Relaxed structures from a DFT study of one K atom on free-standing monolayer h-BN with a Stone-Wales defect

They can include metastable forms and reference structures, such as a clean host or a free molecule. Learned potentials proposed many of the starting structures, and made any amorphous part.

A slab (36 B, 1 K and 36 N atoms, net moment 1 μB), relaxed in r2SCAN+rVV10:
73
Lattice="14.9964 0 0 -7.4982 12.9873 0 0 0 14" pbc="T T F"
N 6.781 10.252 5.226
B 6.829 8.858 5.426
N 4.283 10.351 5.438
B 5.54 11.004 5.358
N 5.574 8.178 5.558
N 8.114 8.215 5.646
B 4.321 8.924 5.595
B 7.905 11.06 5.628
N 5.669 12.419 5.619
B 3.091 11.135 5.685
B 11.984 0.258 5.838
B 8.146 6.788 5.848
B 9.325 8.999 5.781
N -5.746 10.468 5.82
N 1.825 10.451 5.841
N 3.168 12.58 5.805
N 6.893 6.079 5.945
B 5.624 6.792 5.892
N 3.082 8.266 5.885
B 7.108 12.502 5.862
B 9.412 0.32 5.981
N 9.406 6.08 5.988
B 10.633 6.831 6.044
N -4.412 8.292 5.971
B 1.836 9.014 5.953
B 0.58 11.184 5.979
B -4.533 11.252 6.048
N 0.615 12.623 6.029
N 12.028 1.709 6.097
N 9.453 1.759 6.092
B 10.742 2.45 6.118
N 8.181 3.927 6.145
B 9.44 4.634 6.092
B -0.677 9.049 6.133
B -3.193 9.058 6.072
N -3.244 10.523 6.087
N -0.695 10.492 6.067
B -1.962 11.218 6.125
B 6.854 0.358 6.176
B 8.19 2.486 6.172
N 10.706 3.905 6.157
B 6.922 4.656 6.157
N -3.107 6.112 6.205
N 4.388 6.137 6.197
B 3.13 6.869 6.193
N -1.931 8.335 6.173
N 0.585 8.327 6.159
N -1.949 12.66 6.214
N 0.297 0.632 6.29
N 6.911 1.794 6.257
B 13.281 2.444 6.335
B 11.942 4.648 6.257
B -1.892 6.885 6.271
N -4.562 12.723 6.304
B 4.286 0.405 6.374
B 5.672 2.529 6.408
N -1.788 3.927 6.425
N 5.671 3.972 6.375
N -0.637 6.186 6.449
B 0.615 6.904 6.379
B 1.763 0.676 6.463
N -0.346 1.901 6.525
B 4.433 4.733 6.463
N 1.891 6.212 6.489
N 4.404 1.842 6.556
B -0.6 4.75 6.599
B 3.232 2.649 6.793
B 0.752 2.737 6.85
N 3.201 4.08 6.775
B 1.936 4.811 6.757
N 1.985 2.002 6.916
N 0.675 4.139 6.888
K -6.608 11.603 8.774

A slab (36 B, 1 K and 36 N atoms, net moment 1 μB), relaxed in r2SCAN+rVV10:
73
Lattice="14.9964 0 0 -7.4982 12.9873 0 0 0 14" pbc="T T F"
N 6.811 10.236 5.254
B 5.575 10.986 5.379
B 6.861 8.845 5.474
N 4.319 10.338 5.487
N 5.606 8.168 5.625
B 7.953 11.054 5.586
N 5.705 12.414 5.597
N 8.145 8.204 5.673
B 4.356 8.911 5.658
B 3.124 11.123 5.71
B 12.013 0.253 5.797
B 9.357 8.994 5.788
N -5.711 10.461 5.784
B 7.161 12.505 5.773
N 3.201 12.571 5.799
B 8.177 6.78 5.882
N 3.116 8.256 5.946
N 1.859 10.44 5.873
B 9.441 0.311 5.977
N 6.925 6.07 5.994
N 9.438 6.07 6.008
B 5.656 6.781 5.953
N -4.38 8.284 5.975
B 1.87 9.003 5.998
B -4.504 11.245 6.039
B 0.611 11.173 5.994
N 0.648 12.613 6.03
N 12.06 1.701 6.076
N 9.484 1.75 6.086
B 10.769 2.443 6.109
B 9.469 4.626 6.107
B 10.664 6.826 6.053
B -3.162 9.05 6.076
N -3.211 10.513 6.085
N -0.662 10.481 6.079
B -1.932 11.207 6.124
B 6.884 0.348 6.175
N 0.339 0.631 6.225
B 8.218 2.477 6.18
N 8.212 3.917 6.166
N 10.737 3.896 6.159
B 6.953 4.647 6.195
N -3.075 6.103 6.21
N -1.898 8.324 6.185
N 0.618 8.316 6.197
B -0.645 9.039 6.154
N -1.916 12.651 6.206
N 6.941 1.784 6.264
B 13.31 2.443 6.316
B 11.972 4.642 6.256
N 4.42 6.125 6.256
B -1.86 6.876 6.284
B 3.163 6.858 6.25
N -4.525 12.719 6.267
B 4.316 0.393 6.361
B 5.702 2.517 6.428
N -1.756 3.918 6.418
N 5.703 3.96 6.413
B 0.647 6.893 6.415
B 1.805 0.656 6.459
N -0.316 1.885 6.52
B 4.464 4.718 6.509
N -0.604 6.174 6.469
N 1.922 6.198 6.535
N 4.434 1.829 6.568
B -0.567 4.738 6.61
B 3.262 2.629 6.823
N 3.23 4.062 6.815
B 1.967 4.795 6.795
N 2.013 1.978 6.944
B 0.786 2.719 6.87
N 0.703 4.12 6.912
K 13.984 0.041 8.746

A slab (36 B, 1 K and 36 N atoms, net moment 1 μB), relaxed in r2SCAN+rVV10:
73
Lattice="14.9964 0 0 -7.4982 12.9873 0 0 0 14" pbc="T T F"
K 0.656 1.58 5.357
N 6.781 10.27 6.968
B 5.544 11.023 7.1
B 6.83 8.882 7.206
N 4.288 10.37 7.217
B 7.934 11.102 7.219
N 5.673 12.451 7.283
N 5.576 8.203 7.366
N 8.114 8.235 7.395
B 4.325 8.945 7.392
B 3.092 11.152 7.443
B 7.134 12.548 7.44
B 9.323 9.026 7.512
N -5.743 10.493 7.493
N 3.168 12.597 7.543
B 11.986 0.274 7.555
B 8.145 6.81 7.605
N 1.826 10.468 7.606
B 9.411 0.336 7.717
N 6.893 6.1 7.719
N 9.405 6.098 7.733
B 5.626 6.814 7.682
N -4.414 8.312 7.705
N 3.085 8.287 7.678
B 1.837 9.032 7.729
B 0.579 11.2 7.731
N 12.026 1.727 7.813
N 9.452 1.776 7.821
B 10.738 2.468 7.842
B 9.437 4.653 7.832
B 10.631 6.853 7.781
B -3.195 9.076 7.809
N -3.244 10.539 7.824
N -0.696 10.508 7.816
B -4.538 11.267 7.782
N 0.615 12.64 7.768
B 6.851 0.374 7.911
B 8.187 2.503 7.908
N 8.18 3.945 7.888
N 10.704 3.923 7.886
B 6.921 4.675 7.914
N -3.108 6.129 7.939
N 0.585 8.343 7.922
N -1.931 8.35 7.915
B -0.678 9.066 7.885
B -1.965 11.233 7.864
N -1.95 12.676 7.946
N 6.909 1.811 7.992
B 11.939 4.667 7.987
N 4.388 6.155 7.977
B -1.894 6.902 8.012
B 3.131 6.888 7.973
N -4.562 12.738 8.033
B 4.282 0.417 8.104
N 0.287 0.613 8.069
B 5.67 2.544 8.149
B 13.275 2.459 8.054
N 5.67 3.987 8.126
B 0.614 6.919 8.135
N -1.789 3.942 8.152
B 4.432 4.747 8.22
N -0.638 6.2 8.194
N 1.889 6.226 8.249
B 1.757 0.653 8.272
N -0.35 1.903 8.255
N 4.402 1.855 8.291
B -0.603 4.765 8.337
B 3.228 2.657 8.524
N 3.196 4.09 8.513
B 1.934 4.822 8.499
N 1.98 2.008 8.643
B 0.75 2.742 8.583
N 0.671 4.145 8.614

A slab (36 B, 1 K and 36 N atoms, net moment 1 μB), relaxed in r2SCAN+rVV10:
73
Lattice="14.9964 0 0 -7.4982 12.9873 0 0 0 14" pbc="T T F"
K 1.84 0.09 5.211
N 6.767 10.236 7.116
B 5.533 10.993 7.235
B 7.925 11.078 7.291
B 6.819 8.855 7.381
N 4.281 10.339 7.383
N 5.665 12.424 7.362
B 7.131 12.54 7.467
B 11.982 0.251 7.638
N 5.569 8.177 7.563
N 8.106 8.207 7.551
B 4.318 8.919 7.581
B 9.317 8.996 7.638
N -5.745 10.468 7.584
B 3.085 11.124 7.585
N 3.162 12.57 7.652
B 9.407 0.311 7.824
B 8.138 6.783 7.764
N -4.419 8.285 7.831
N 1.82 10.44 7.759
N 12.022 1.702 7.896
N 9.445 1.75 7.924
B 10.735 2.441 7.942
N 6.887 6.074 7.894
N 9.399 6.071 7.873
B 5.619 6.787 7.872
B 10.626 6.824 7.912
N 3.079 8.261 7.87
B -3.199 9.046 7.933
B 1.831 9.005 7.902
N -3.249 10.511 7.936
N -0.702 10.48 7.946
B -4.542 11.236 7.881
B 0.574 11.173 7.862
N 0.609 12.613 7.88
B 6.847 0.348 8.017
B 8.181 2.476 8.025
N 8.173 3.917 8.023
N 10.699 3.895 8
B 9.432 4.625 7.963
B -0.683 9.037 8.03
B -1.969 11.206 7.976
N -1.956 12.65 8.041
N 0.29 0.606 8.09
N 6.901 1.784 8.105
B 13.276 2.43 8.145
B 6.914 4.647 8.071
B 11.935 4.636 8.104
N -3.114 6.101 8.065
B -1.899 6.872 8.147
N -1.937 8.322 8.05
N 0.578 8.316 8.088
N -4.569 12.718 8.081
B 4.278 0.395 8.192
N 4.381 6.127 8.164
B 3.123 6.86 8.16
N -0.356 1.876 8.345
B 5.662 2.516 8.276
N -1.795 3.912 8.264
N 5.662 3.958 8.279
N -0.646 6.17 8.337
B 0.606 6.89 8.298
B 1.741 0.637 8.35
N 4.392 1.826 8.405
B 4.422 4.715 8.387
N 1.88 6.196 8.424
B -0.61 4.731 8.468
B 3.214 2.622 8.666
B 0.736 2.706 8.709
N 3.186 4.054 8.67
B 1.921 4.788 8.661
N 1.969 1.969 8.789
N 0.66 4.11 8.763

A slab (36 B, 1 K and 36 N atoms, net moment 1 μB), relaxed in r2SCAN+rVV10:
73
Lattice="14.9964 0 0 -7.4982 12.9873 0 0 0 14" pbc="T T F"
B 1.875 0.364 5.38
B 4.373 0.364 5.389
B 6.872 0.364 5.389
B 9.37 0.364 5.38
B 11.868 0.361 5.369
B 14.374 0.361 5.37
N -0.627 1.806 5.385
N 1.874 1.807 5.382
N 4.373 1.807 5.39
N 6.872 1.807 5.39
N 9.372 1.807 5.382
N 11.872 1.806 5.385
B 0.628 2.53 5.383
B 3.124 2.529 5.389
B 5.623 2.529 5.392
B 8.121 2.529 5.389
B 10.618 2.53 5.383
B 13.121 2.532 5.367
N -1.875 3.972 5.369
N 0.624 3.971 5.381
N 3.123 3.971 5.391
N 5.623 3.971 5.394
N 8.122 3.971 5.391
N 10.621 3.971 5.381
B -0.624 4.694 5.379
B 1.875 4.694 5.388
B 4.373 4.693 5.394
B 6.872 4.693 5.394
B 9.37 4.694 5.388
B 11.87 4.694 5.379
N -3.125 6.136 5.384
N -0.626 6.136 5.384
N 1.874 6.136 5.39
N 4.373 6.136 5.395
N 6.872 6.136 5.395
N 9.372 6.136 5.39
B -1.875 6.858 5.386
B 0.624 6.858 5.389
B 3.124 6.857 5.393
B 5.623 6.857 5.395
B 8.122 6.857 5.393
B 10.621 6.857 5.389
N -4.375 8.3 5.39
N -1.876 8.3 5.389
N 0.624 8.3 5.39
N 3.123 8.3 5.391
N 5.623 8.3 5.392
N 8.122 8.3 5.391
B -3.125 9.022 5.39
B -0.626 9.022 5.39
B 1.874 9.021 5.39
B 4.373 9.02 5.39
B 6.872 9.02 5.39
B 9.372 9.021 5.39
N -5.625 10.465 5.386
N -3.125 10.465 5.39
N -0.626 10.465 5.389
N 1.874 10.465 5.385
N 4.373 10.465 5.384
N 6.872 10.465 5.384
B -4.375 11.186 5.387
B -1.876 11.187 5.39
B 0.624 11.186 5.387
B 3.123 11.185 5.381
B 5.623 11.182 5.385
B 8.123 11.185 5.381
N -6.874 12.629 5.372
N -4.375 12.63 5.385
N -1.876 12.63 5.39
N 0.624 12.63 5.385
N 3.123 12.629 5.371
N 5.623 12.63 5.385
K 13.1 1.171 8.633

A slab (36 B, 1 K and 36 N atoms, net moment 1 μB), relaxed in r2SCAN+rVV10:
73
Lattice="14.9964 0 0 -7.4982 12.9873 0 0 0 14" pbc="T T F"
K 13.115 1.07 5.366
B 1.879 0.359 8.623
B 4.377 0.359 8.615
B 6.876 0.359 8.615
B 9.373 0.359 8.623
B 11.871 0.357 8.634
B 14.378 0.357 8.634
N -0.623 1.801 8.617
N 1.877 1.802 8.622
N 4.377 1.802 8.616
N 6.876 1.802 8.615
N 9.375 1.802 8.62
N 11.875 1.801 8.616
B 0.631 2.525 8.62
B 3.128 2.524 8.617
B 5.626 2.523 8.614
B 8.124 2.524 8.615
B 10.621 2.525 8.618
B 13.125 2.527 8.633
N -1.872 3.967 8.632
N 0.628 3.966 8.624
N 3.127 3.966 8.618
N 5.626 3.966 8.615
N 8.126 3.966 8.614
N 10.625 3.966 8.62
B -0.621 4.689 8.625
B 1.878 4.689 8.62
B 4.377 4.688 8.616
B 6.876 4.688 8.614
B 9.374 4.689 8.615
B 11.874 4.689 8.623
N -3.122 6.131 8.62
N -0.622 6.131 8.623
N 1.877 6.131 8.622
N 4.377 6.131 8.619
N 6.876 6.131 8.616
N 9.375 6.131 8.616
B -1.872 6.853 8.619
B 0.628 6.852 8.621
B 3.127 6.852 8.62
B 5.626 6.852 8.617
B 8.125 6.852 8.615
B 10.625 6.853 8.616
N -4.372 8.295 8.615
N -1.872 8.295 8.617
N 0.628 8.295 8.62
N 3.127 8.295 8.622
N 5.626 8.295 8.62
N 8.126 8.295 8.618
B -3.122 9.017 8.615
B -0.622 9.017 8.617
B 1.877 9.016 8.621
B 4.377 9.015 8.622
B 6.876 9.015 8.62
B 9.375 9.016 8.616
N -5.621 10.46 8.62
N -3.122 10.46 8.615
N -0.622 10.46 8.617
N 1.877 10.46 8.623
N 4.377 10.46 8.626
N 6.876 10.46 8.624
B -4.371 11.181 8.617
B -1.872 11.181 8.614
B 0.627 11.181 8.619
B 3.126 11.18 8.627
B 5.626 11.177 8.622
B 8.126 11.18 8.624
N -6.871 12.624 8.632
N -4.371 12.625 8.619
N -1.872 12.625 8.614
N 0.627 12.625 8.619
N 3.127 12.624 8.633
N 5.626 12.625 8.618

A slab (36 B, 1 K and 36 N atoms, net moment 1 μB), relaxed in r2SCAN+rVV10:
73
Lattice="14.9964 0 0 -7.4982 12.9873 0 0 0 14" pbc="T T F"
K 13.95 0.058 5.251
N 1.981 1.991 7.059
B 0.753 2.731 7.133
N 0.67 4.132 7.093
B 3.228 2.641 7.183
N 3.196 4.074 7.193
B 1.934 4.807 7.212
N 4.401 1.841 7.437
B -0.6 4.75 7.395
B 1.772 0.667 7.541
N -0.35 1.897 7.48
B 4.43 4.73 7.5
N -0.638 6.185 7.536
N 1.888 6.21 7.474
B 4.283 0.405 7.642
B 5.668 2.529 7.578
N -1.789 3.929 7.585
N 5.669 3.971 7.596
B 0.614 6.904 7.592
N 6.908 1.795 7.741
B 13.277 2.455 7.685
B 11.939 4.653 7.747
B -1.893 6.887 7.721
N -4.558 12.731 7.734
B 6.85 0.359 7.829
N 0.305 0.642 7.773
B 8.185 2.488 7.825
N 8.179 3.928 7.84
N 10.704 3.908 7.845
B 6.919 4.658 7.813
N -3.108 6.114 7.793
N 4.386 6.136 7.754
B 3.129 6.869 7.76
N -1.931 8.335 7.819
N 0.584 8.327 7.81
N -1.949 12.662 7.797
N 12.027 1.712 7.925
N 9.451 1.761 7.917
B 10.735 2.455 7.893
B 9.436 4.637 7.897
B -3.195 9.062 7.927
B -0.678 9.05 7.851
N -3.245 10.525 7.917
N -0.696 10.492 7.925
B -1.966 11.219 7.879
B 9.408 0.322 8.025
N 6.892 6.081 8.014
N 9.404 6.082 7.997
B 10.631 6.837 7.95
N -4.413 8.295 8.028
B 1.836 9.014 8.009
B 0.578 11.184 8.011
B -4.538 11.257 7.962
N 0.615 12.625 7.973
B 5.623 6.792 8.057
B 8.144 6.791 8.125
N 3.083 8.267 8.063
N 1.826 10.451 8.133
B 11.979 0.264 8.204
B 9.323 9.006 8.215
N -5.744 10.472 8.217
B 7.127 12.516 8.225
N 3.167 12.582 8.203
N 8.112 8.216 8.332
B 4.322 8.923 8.35
B 3.09 11.134 8.294
N 5.572 8.179 8.383
B 7.919 11.065 8.414
N 5.671 12.426 8.403
B 6.828 8.857 8.532
N 4.286 10.35 8.519
B 5.542 10.998 8.624
N 6.778 10.248 8.749

A slab (36 B, 1 K and 36 N atoms, net moment 1 μB), relaxed in r2SCAN+rVV10:
73
Lattice="14.9964 0 0 -7.4982 12.9873 0 0 0 14" pbc="T T F"
B 1.877 0.382 5.387
B 4.374 0.381 5.391
B 6.872 0.381 5.393
B 9.37 0.381 5.389
B 11.867 0.382 5.386
B 14.37 0.384 5.372
N -0.626 1.824 5.375
N 1.873 1.823 5.387
N 4.373 1.823 5.393
N 6.872 1.823 5.394
N 9.371 1.823 5.391
N 11.871 1.823 5.385
B 0.625 2.546 5.384
B 3.124 2.546 5.392
B 5.623 2.545 5.395
B 8.121 2.545 5.394
B 10.62 2.546 5.39
B 13.119 2.546 5.383
N -1.876 3.988 5.387
N 0.624 3.988 5.388
N 3.123 3.988 5.392
N 5.622 3.988 5.394
N 8.122 3.988 5.393
N 10.621 3.988 5.39
B -0.626 4.71 5.39
B 1.874 4.71 5.392
B 4.373 4.709 5.393
B 6.872 4.709 5.393
B 9.371 4.709 5.392
B 11.87 4.71 5.39
N -3.126 6.152 5.39
N -0.626 6.152 5.391
N 1.873 6.152 5.391
N 4.373 6.152 5.39
N 6.872 6.152 5.39
N 9.371 6.152 5.388
B -1.876 6.874 5.391
B 0.623 6.874 5.391
B 3.123 6.873 5.389
B 5.622 6.872 5.388
B 8.122 6.872 5.387
B 10.621 6.873 5.388
N -4.376 8.317 5.384
N -1.876 8.317 5.389
N 0.624 8.317 5.389
N 3.123 8.317 5.384
N 5.622 8.317 5.382
N 8.122 8.317 5.381
B -3.125 9.038 5.386
B -0.626 9.038 5.39
B 1.873 9.038 5.387
B 4.372 9.037 5.38
B 6.872 9.034 5.384
B 9.372 9.037 5.38
N -5.625 10.481 5.372
N -3.126 10.482 5.385
N -0.626 10.482 5.389
N 1.873 10.482 5.384
N 4.372 10.481 5.371
N 6.872 10.482 5.386
B -4.374 11.203 5.381
B -1.876 11.203 5.389
B 0.623 11.203 5.389
B 3.121 11.203 5.381
B 5.619 11.201 5.37
B 8.125 11.201 5.37
N -6.876 12.646 5.388
N -4.375 12.646 5.385
N -1.876 12.646 5.391
N 0.623 12.646 5.39
N 3.123 12.646 5.384
N 5.623 12.646 5.388
K 6.867 11.941 8.63

A slab (36 B and 36 N atoms), relaxed in r2SCAN+rVV10:
72
Lattice="14.9964 0 0 -7.4982 12.9873 0 0 0 14" pbc="T T F"
B 1.873 0.38 7
B 4.373 0.38 6.992
B 6.872 0.38 6.987
B 9.371 0.38 6.992
B 11.871 0.38 7
B 14.37 0.38 7.003
N -0.626 1.823 7.007
N 1.873 1.823 6.999
N 4.372 1.823 6.984
N 6.872 1.823 6.976
N 9.371 1.823 6.983
N 11.871 1.823 6.999
B 0.623 2.545 7.007
B 3.123 2.545 6.992
B 5.622 2.545 6.977
B 8.122 2.545 6.977
B 10.621 2.545 6.992
B 13.12 2.545 7.007
N -1.876 3.988 7.013
N 0.623 3.988 7.013
N 3.123 3.988 6.994
N 5.622 3.988 6.976
N 8.122 3.988 6.975
N 10.621 3.988 6.994
B -0.626 4.709 7.018
B 1.873 4.709 7.008
B 4.372 4.709 6.987
B 6.872 4.709 6.977
B 9.371 4.709 6.987
B 11.871 4.709 7.008
N -3.126 6.152 7.014
N -0.626 6.152 7.025
N 1.873 6.152 7.015
N 4.373 6.152 6.994
N 6.872 6.152 6.983
N 9.371 6.152 6.994
B -1.876 6.874 7.023
B 0.623 6.874 7.023
B 3.123 6.874 7.007
B 5.622 6.874 6.991
B 8.122 6.874 6.991
B 10.621 6.874 7.007
N -4.375 8.317 7.012
N -1.876 8.317 7.024
N 0.623 8.317 7.024
N 3.123 8.317 7.012
N 5.622 8.317 6.999
N 8.122 8.317 6.999
B -3.126 9.038 7.018
B -0.626 9.038 7.023
B 1.873 9.038 7.018
B 4.373 9.038 7.006
B 6.872 9.038 6.999
B 9.371 9.038 7.006
N -5.625 10.481 7.007
N -3.126 10.481 7.013
N -0.626 10.481 7.014
N 1.873 10.481 7.013
N 4.373 10.481 7.007
N 6.872 10.481 7.001
B -4.375 11.203 7.006
B -1.876 11.203 7.008
B 0.623 11.203 7.007
B 3.123 11.203 7.006
B 5.622 11.203 7.003
B 8.122 11.203 7.003
N -6.875 12.646 7.002
N -4.375 12.646 6.999
N -1.876 12.646 6.994
N 0.623 12.646 6.994
N 3.123 12.646 6.999
N 5.622 12.646 7.002
